Relaxed surfaces of CrLiTl2F6 (P-3m1)

Miller indices refer to the conventional cell with roughly a = 5.8 Å, c = 14.2 Å. A slab's termination, or an adsorbate's site, needn't be the most stable one. Unless it was free, the lattice is the bulk crystal's, which may come from another functional.

A (0001) slab (6 Cr, 36 F, 6 Li and 12 Tl atoms, net moment 18 μB), relaxed in r2SCAN:
60
Lattice="5.851 0 0 0 10.1342 0 0 0 28.6122" pbc="T T F"
Li 0 10.113 7.951
F 0 1.727 8.407
Tl 2.926 1.889 8.437
Tl 0 6.543 8.357
F 1.535 9.279 8.357
F 4.316 9.279 8.357
F 1.347 4.116 8.476
F 4.504 4.116 8.476
F 2.926 6.925 8.457
Cr 0 3.314 9.519
Cr 2.926 8.511 9.452
Tl 2.926 5.13 10.539
F 2.926 10.043 10.619
F 1.317 2.556 10.693
F 4.534 2.556 10.693
F 0 4.822 10.704
F 1.631 7.777 10.669
F 4.22 7.777 10.669
Tl 0 10.103 10.913
Li 0 3.399 12.319
Li 2.926 8.416 12.275
Tl 2.926 1.715 12.803
Tl 0 6.727 12.807
F 0 1.582 13.245
F 1.543 4.276 13.193
F 4.308 4.276 13.193
F 2.926 6.668 13.19
F 1.377 9.332 13.245
F 4.474 9.332 13.245
Cr 2.926 5.073 14.262
Cr 0 10.129 14.35
F 1.382 0.791 15.42
F 4.469 0.791 15.42
F 2.926 3.485 15.368
F 1.549 5.87 15.367
F 4.302 5.87 15.367
F 0 8.533 15.422
Tl 0 3.352 15.81
Tl 2.926 8.474 15.805
Li 2.926 1.668 16.293
Li 0 6.786 16.337
Tl 2.926 5.098 17.699
F 2.926 0.245 17.908
F 1.608 2.511 17.919
F 4.243 2.511 17.919
F 1.295 7.425 17.943
F 4.556 7.425 17.943
F 0 5.158 17.993
Tl 0 10.071 18.073
Cr 2.926 1.753 19.094
Cr 0 6.691 19.16
F 1.578 0.951 20.137
F 4.273 0.951 20.137
Tl 0 3.178 20.175
F 2.926 3.34 20.206
F 0 8.277 20.155
F 1.391 5.922 20.256
F 4.46 5.922 20.256
Tl 2.926 8.658 20.255
Li 2.926 5.088 20.661

A (0001) slab (3 Cr, 18 F, 3 Li and 6 Tl atoms, net moment 9 μB), relaxed in r2SCAN with the first 10 atoms held:
30
Lattice="5.851 0 0 -2.9255 5.0671 0 0 0 27.036" pbc="T T F"
F 0 1.783 11.933
F -1.381 4.176 11.933
F 1.381 4.176 11.933
Tl 2.926 1.689 11.982
Cr 0 3.378 13.021
Tl 0 0 14.245
F -1.288 2.634 14.219
F 1.288 2.634 14.219
F 0 4.866 14.219
Li 0 3.378 15.821
Tl 0 0 6.942
F 2.926 0.15 7.365
F 1.593 2.458 7.365
F 4.258 2.458 7.365
Cr 2.926 1.689 8.423
Tl 0 3.378 9.268
F 1.543 0.891 9.566
F 4.308 0.891 9.566
F 2.926 3.285 9.566
Li 0 0 10.381
Tl 2.926 1.689 15.969
F 0 1.643 16.9
F -1.502 4.245 16.9
F 1.502 4.245 16.9
Cr 0 0 17.935
F 1.376 0.794 19.046
F 4.475 0.794 19.046
F 2.926 3.478 19.046
Li 2.926 1.689 19.084
Tl 0 3.378 19.102

A (10-11) slab (9 Cr, 54 F, 9 Li and 18 Tl atoms, net moment 27 μB), relaxed in r2SCAN with the first 33 atoms held:
90
Lattice="5.851 0 0 2.9255 15.0885 0 0 0 28.4204" pbc="T T F"
F 5.851 13.876 11.452
Tl 2.926 14.214 11.675
Li 2.926 4.992 11.973
Tl 5.851 10.858 12.271
F 2.926 11.196 12.494
Tl 5.851 3.238 13.141
F 2.926 3.253 13.246
F 1.381 5.832 13.219
F 4.47 5.832 13.219
Tl 2.926 8.31 13.156
F 1.637 0.814 13.28
F 4.214 0.814 13.28
F 5.851 8.217 13.337
Li 5.851 14.143 13.443
F 4.305 12.977 13.974
F 7.397 12.977 13.974
Cr 5.851 6.589 14.336
Cr 2.926 1.693 14.383
Cr 2.926 11.685 14.359
F 4.305 10.394 14.744
F 7.397 10.394 14.744
Li 5.851 9.227 15.276
F 2.926 0.064 15.382
F 4.563 7.468 15.439
F 7.139 7.468 15.439
F 1.544 2.449 15.5
F 4.307 2.449 15.5
F 5.851 5.029 15.473
Tl 2.926 5.044 15.578
Tl 2.926 15.061 15.563
F 2.926 12.174 16.225
Tl 5.851 12.513 16.448
Li 5.851 3.29 16.746
Tl 2.926 12.691 7.722
F 5.851 12.819 7.786
Li 5.851 6.705 7.971
Tl 2.926 4.706 8.331
F 1.536 7.582 8.262
F 4.315 7.582 8.262
F 2.926 9.981 8.302
Tl 5.851 10.103 8.322
F 5.851 4.977 8.418
F 1.289 2.542 8.548
F 4.562 2.542 8.548
Li 5.851 0.872 8.935
F 4.42 14.648 9.188
F 7.282 14.648 9.188
Cr 2.926 8.365 9.341
Cr 5.851 3.444 9.587
Cr 5.851 13.407 9.575
F 4.45 12.093 9.923
F 7.252 12.093 9.923
F 4.22 9.26 10.435
F 7.482 9.26 10.435
F 2.926 6.824 10.489
F 5.851 1.833 10.632
F 1.416 4.263 10.637
F 4.435 4.263 10.637
Li 2.926 10.899 10.584
Tl 2.926 1.655 10.829
Tl 5.851 6.797 10.995
Tl 2.926 9.158 17.104
F 5.851 9.502 17.222
F 1.517 4.117 17.935
F 4.334 4.117 17.935
F 5.851 1.478 17.995
F 2.926 6.531 17.993
F 4.233 14.099 18.024
F 7.469 14.099 18.024
Tl 2.926 1.563 18.103
Tl 5.851 6.6 18.124
Li 2.926 12.46 18.185
F 4.444 11.28 18.696
F 7.258 11.28 18.696
Cr 2.926 4.887 19.052
Cr 5.851 10.011 19.106
Cr 2.926 14.991 19.133
F 4.414 8.765 19.504
F 7.288 8.765 19.504
Li 2.926 7.399 19.811
F 2.926 3.359 20.121
F 1.644 5.804 20.097
F 4.207 5.804 20.097
F 2.926 13.336 20.125
F 1.349 0.658 20.198
F 4.502 0.658 20.198
Tl 5.851 3.24 20.42
Tl 5.851 13.601 20.455
F 5.851 10.631 20.869
Tl 2.926 10.757 20.967

A (10-12) slab (9 Cr, 54 F, 9 Li and 18 Tl atoms, net moment 27 μB), relaxed in r2SCAN with the first 38 atoms held:
90
Lattice="5.851 0 0 0 17.4554 0 0 0 28.0456" pbc="T T F"
Tl 0 8.405 11.788
F 0 11.532 11.825
F 2.926 14.628 11.829
Tl 2.926 5.712 11.942
Tl 0 14.49 11.978
F 0 5.574 12.091
F 2.926 8.669 12.095
Tl 2.926 11.797 12.132
Cr 0 3.735 12.607
F 1.544 16.89 12.594
F 4.307 16.89 12.594
F 0 1.923 13.274
Tl 2.926 1.908 13.379
Li 0 11.245 13.813
F 1.288 4.278 13.908
F 4.563 4.278 13.908
F 1.546 7.282 14.04
F 4.305 7.282 14.04
Cr 2.926 8.63 14.023
F 1.546 9.977 14.006
F 4.305 9.977 14.006
Li 0 17.357 14.023
F 1.288 12.981 14.138
F 4.563 12.981 14.138
Li 0 6.015 14.232
Tl 2.926 15.351 14.667
F 0 15.337 14.772
Cr 0 13.525 15.439
F 1.544 0.37 15.451
F 4.307 0.37 15.451
Tl 2.926 5.463 15.914
F 2.926 8.59 15.951
F 0 11.686 15.954
Tl 0 2.77 16.068
Tl 2.926 11.548 16.103
F 2.926 2.632 16.217
F 0 5.727 16.22
Tl 0 8.855 16.258
F 1.516 6.199 7.381
F 4.335 6.199 7.381
Tl 0 8.379 7.658
Tl 2.926 11.249 7.921
F 0 11.401 8.018
F 2.926 8.458 8.098
Cr 2.926 6.583 8.56
Tl 0 4.804 8.968
F 2.926 4.739 9.253
F 1.434 12.835 9.842
F 4.417 12.835 9.842
F 1.588 7.112 9.855
F 4.263 7.112 9.855
F 1.406 10.177 9.927
F 4.445 10.177 9.927
Cr 0 11.523 9.883
Li 2.926 14.145 9.941
F 1.625 15.947 10.046
F 4.226 15.947 10.046
Li 2.926 8.874 10.135
Li 2.926 2.997 10.344
Tl 0 0.614 10.417
F 2.926 0.876 10.667
F 1.366 3.277 11.32
F 4.485 3.277 11.32
Cr 2.926 16.494 11.294
F 1.366 13.982 16.726
F 4.485 13.982 16.726
Cr 2.926 0.766 16.751
F 2.926 16.384 17.379
Tl 0 16.646 17.629
Li 2.926 14.262 17.701
Li 2.926 8.386 17.91
F 1.625 1.312 17.999
F 4.226 1.312 17.999
Li 2.926 3.115 18.104
F 1.406 7.082 18.119
F 4.445 7.082 18.119
F 1.434 4.425 18.203
F 4.417 4.425 18.203
Cr 0 5.736 18.163
F 1.588 10.147 18.191
F 4.263 10.147 18.191
F 2.926 12.521 18.792
Tl 0 12.456 19.078
Cr 2.926 10.676 19.486
F 2.926 8.802 19.948
F 0 5.859 20.028
Tl 2.926 6.01 20.125
Tl 0 8.88 20.388
F 1.516 11.061 20.665
F 4.335 11.061 20.665

A (11-20) slab (12 Cr, 72 F, 12 Li and 24 Tl atoms, net moment 36 μB), relaxed in r2SCAN with the first 48 atoms held:
120
Lattice="10.1342 0 0 0 14.2122 0 0 0 25.9393" pbc="T T F"
Cr 5.067 0 11.507
F 3.474 1.087 11.507
Tl 8.445 1.481 11.507
Li 1.689 2.008 11.507
F 0.201 3.61 11.507
Tl 5.067 3.584 11.507
Cr 1.689 4.808 11.507
Tl 8.445 5.847 11.507
F 3.284 5.896 11.507
Li 5.067 7.106 11.507
F 6.85 8.316 11.507
Tl 1.689 8.366 11.507
Cr 8.445 9.404 11.507
Tl 5.067 10.628 11.507
F 9.933 10.603 11.507
Li 8.445 12.205 11.507
Tl 1.689 12.731 11.507
F 6.66 13.125 11.507
F 2.433 3.61 12.795
F 7.701 10.603 12.795
F 5.863 1.087 12.886
F 0.892 5.896 12.888
F 9.243 8.316 12.888
F 4.271 13.125 12.886
F 0.796 1.087 13.053
F 7.5 3.61 13.144
F 5.959 5.896 13.051
F 4.176 8.316 13.051
F 2.634 10.603 13.144
F 9.338 13.125 13.053
Cr 0 0 14.432
F 8.542 1.087 14.432
Tl 3.378 1.481 14.432
Li 6.756 2.008 14.432
Tl 0 3.584 14.432
F 5.269 3.61 14.432
Cr 6.756 4.808 14.432
Tl 3.378 5.847 14.432
F 8.351 5.896 14.432
Li 0 7.106 14.432
F 1.783 8.316 14.432
Tl 6.756 8.366 14.432
Cr 3.378 9.404 14.432
Tl 0 10.628 14.432
F 4.866 10.603 14.432
Li 3.378 12.205 14.432
Tl 6.756 12.731 14.432
F 1.593 13.125 14.432
F 6.026 5.953 7.33
F 4.109 8.259 7.33
F 7.656 3.608 7.412
F 2.479 10.605 7.412
F 0.847 1.129 7.464
F 9.287 13.084 7.464
Tl 10.064 3.516 8.311
Tl 3.565 5.888 8.334
Tl 6.569 8.325 8.334
Tl 0.07 10.697 8.311
F 5.414 3.604 8.646
Cr 6.869 4.858 8.59
F 8.46 5.987 8.612
F 1.675 8.225 8.612
Cr 3.265 9.354 8.59
F 4.72 10.608 8.646
Cr 0 0 8.694
F 8.575 1.159 8.735
Tl 3.241 1.498 8.683
Tl 6.894 12.714 8.683
F 1.559 13.054 8.735
Li 6.965 2.235 8.773
Li 3.169 11.977 8.773
Li 0 7.106 9.065
F 7.65 3.677 9.932
F 5.985 5.962 9.944
F 4.149 8.25 9.944
F 2.484 10.536 9.932
F 0.865 1.079 10.075
F 5.875 1.067 10.101
F 0.901 5.876 10.119
F 9.233 8.336 10.119
F 4.26 13.145 10.101
F 9.269 13.133 10.075
F 2.443 3.593 10.209
F 7.691 10.62 10.209
F 7.51 3.593 15.73
F 2.624 10.62 15.73
F 0.808 1.067 15.839
F 5.968 5.876 15.82
F 4.166 8.336 15.82
F 9.327 13.145 15.839
F 5.933 1.079 15.865
F 4.202 13.133 15.865
F 2.583 3.677 16.008
F 0.918 5.962 15.995
F 9.216 8.25 15.995
F 7.552 10.536 16.008
Li 5.067 7.106 16.874
Cr 5.067 0 17.246
F 3.508 1.159 17.205
Li 1.898 2.235 17.167
Li 8.236 11.977 17.167
F 6.626 13.054 17.205
Tl 8.308 1.498 17.256
F 0.347 3.604 17.293
Cr 1.802 4.858 17.349
F 3.392 5.987 17.327
F 6.742 8.225 17.327
Cr 8.332 9.354 17.349
F 9.787 10.608 17.293
Tl 1.827 12.714 17.256
Tl 4.997 3.516 17.628
Tl 8.633 5.888 17.605
Tl 1.502 8.325 17.605
Tl 5.137 10.697 17.628
F 5.914 1.129 18.476
F 2.588 3.608 18.527
F 7.546 10.605 18.527
F 4.22 13.084 18.476
F 0.958 5.953 18.609
F 9.176 8.259 18.609

A (10-11) slab (18 Cr, 108 F, 18 Li and 36 Tl atoms, net moment 54 μB), relaxed in r2SCAN with the first 70 atoms held:
180
Lattice="11.702 0 0 2.9255 15.0885 0 0 0 28.7185" pbc="T T F"
F 5.851 13.876 11.452
F 11.702 13.876 11.452
Tl 2.926 14.214 11.675
Tl 8.777 14.214 11.675
Li 2.926 4.992 11.973
Li 8.777 4.992 11.973
Tl 5.851 10.858 12.271
Tl 11.702 10.858 12.271
F 2.926 11.196 12.494
F 8.777 11.196 12.494
Tl 5.851 3.238 13.141
Tl 11.702 3.238 13.141
F 2.926 3.253 13.246
F 8.777 3.253 13.246
F 1.381 5.832 13.219
F 4.47 5.832 13.219
F 7.232 5.832 13.219
F 10.321 5.832 13.219
Tl 2.926 8.31 13.156
Tl 8.777 8.31 13.156
F 1.637 0.814 13.28
F 4.214 0.814 13.28
F 7.488 0.814 13.28
F 10.065 0.814 13.28
F 5.851 8.217 13.337
F 11.702 8.217 13.337
Li 5.851 14.143 13.443
Li 11.702 14.143 13.443
F 4.305 12.977 13.974
F 7.397 12.977 13.974
F 10.156 12.977 13.974
F 13.248 12.977 13.974
Cr 5.851 6.589 14.336
Cr 11.702 6.589 14.336
Cr 2.926 1.693 14.383
Cr 8.777 1.693 14.383
Cr 2.926 11.685 14.359
Cr 8.777 11.685 14.359
F 4.305 10.394 14.744
F 7.397 10.394 14.744
F 10.156 10.394 14.744
F 13.248 10.394 14.744
Li 5.851 9.227 15.276
Li 11.702 9.227 15.276
F 2.926 0.064 15.382
F 8.777 0.064 15.382
F 4.563 7.468 15.439
F 7.139 7.468 15.439
F 10.414 7.468 15.439
F 12.99 7.468 15.439
F 1.544 2.449 15.5
F 4.307 2.449 15.5
F 7.395 2.449 15.5
F 10.158 2.449 15.5
F 5.851 5.029 15.473
F 11.702 5.029 15.473
Tl 2.926 5.044 15.578
Tl 8.777 5.044 15.578
Tl 2.926 15.061 15.563
Tl 8.777 15.061 15.563
F 2.926 12.174 16.225
F 8.777 12.174 16.225
Tl 5.851 12.513 16.448
Tl 11.702 12.513 16.448
Li 5.851 3.29 16.746
Li 11.702 3.29 16.746
Tl 2.926 9.156 17.044
Tl 8.777 9.156 17.044
F 5.851 9.494 17.267
F 11.702 9.494 17.267
Tl 8.711 12.648 7.733
Tl 2.989 12.66 7.732
F 5.846 12.741 7.813
F 11.709 12.802 7.797
Li 11.701 6.691 7.961
Tl 5.849 9.739 8.25
Tl 3.119 4.895 8.316
Tl 8.575 4.899 8.314
F 11.703 4.983 8.442
F 1.499 7.592 8.365
F 4.234 7.595 8.438
F 7.466 7.594 8.441
F 10.201 7.591 8.366
Tl 11.702 10.109 8.355
F 2.886 10.007 8.468
F 8.815 10.005 8.47
F 1.285 2.528 8.569
F 4.564 2.482 8.608
F 7.137 2.488 8.609
F 10.415 2.532 8.568
F 5.847 4.906 8.563
Li 5.851 0.847 8.935
Li 11.697 0.902 8.908
F 4.421 14.614 9.186
F 7.283 14.602 9.182
F 10.267 14.634 9.195
F 13.137 14.647 9.199
Cr 2.874 8.365 9.473
Cr 8.827 8.363 9.476
Cr 11.702 3.451 9.594
Cr 5.849 13.361 9.585
Cr 11.705 13.401 9.576
Cr 5.848 3.381 9.661
F 4.436 12.087 9.978
F 7.257 12.078 9.974
F 10.312 12.089 9.95
F 13.103 12.097 9.955
Li 2.932 10.906 10.542
Li 8.769 10.906 10.545
F 2.873 6.805 10.616
F 8.829 6.803 10.619
F 7.53 9.249 10.579
F 4.173 9.252 10.575
F 10.136 9.26 10.574
F 13.268 9.263 10.571
Tl 2.898 1.666 10.683
F 5.849 1.748 10.7
Tl 8.8 1.678 10.676
F 11.702 1.833 10.659
F 1.402 4.244 10.688
F 4.425 4.192 10.723
F 7.271 4.194 10.723
F 10.3 4.246 10.688
Tl 5.849 6.764 10.674
Tl 11.702 6.754 10.945
Tl 8.776 1.528 17.774
Tl 2.928 1.518 18.044
F 7.375 4.038 18.03
F 10.179 4.036 18.03
F 1.506 4.087 17.996
F 4.351 4.09 17.996
F 2.928 6.534 18.018
Tl 5.878 6.615 18.035
Tl 11.678 6.604 18.042
F 5.904 1.476 18.102
F 11.65 1.479 18.1
F 8.777 6.449 18.06
F 4.173 14.121 18.14
F 7.529 14.119 18.144
F 10.136 14.107 18.147
F 13.268 14.11 18.144
Li 2.933 12.464 18.174
Li 8.77 12.464 18.176
F 4.445 11.292 18.745
F 7.266 11.283 18.74
F 10.301 11.273 18.764
F 13.092 11.281 18.768
Cr 8.777 4.831 19.125
Cr 2.928 4.901 19.057
Cr 5.853 10.01 19.133
Cr 11.699 9.97 19.142
Cr 8.828 15.005 19.246
Cr 14.577 15.007 19.243
F 10.267 8.723 19.52
F 13.137 8.736 19.524
F 4.419 8.768 19.536
F 7.281 8.756 19.532
Li 2.926 7.435 19.783
Li 8.781 7.38 19.811
F 1.639 5.793 20.11
F 4.213 5.8 20.11
F 7.492 5.754 20.15
F 2.929 3.376 20.155
F 10.064 5.75 20.15
F 2.887 13.366 20.248
F 1.31 0.687 20.278
F 4.542 0.686 20.28
F 8.775 3.299 20.276
F 8.816 13.364 20.251
F 7.277 0.69 20.354
F 10.277 0.691 20.352
Tl 5.657 3.387 20.402
Tl 11.904 3.383 20.404
Tl 11.702 13.261 20.364
Tl 5.853 13.631 20.469
Li 8.777 1.591 20.757
F 5.856 10.629 20.906
F 11.695 10.569 20.921
Tl 2.991 10.723 20.986
Tl 8.713 10.71 20.987
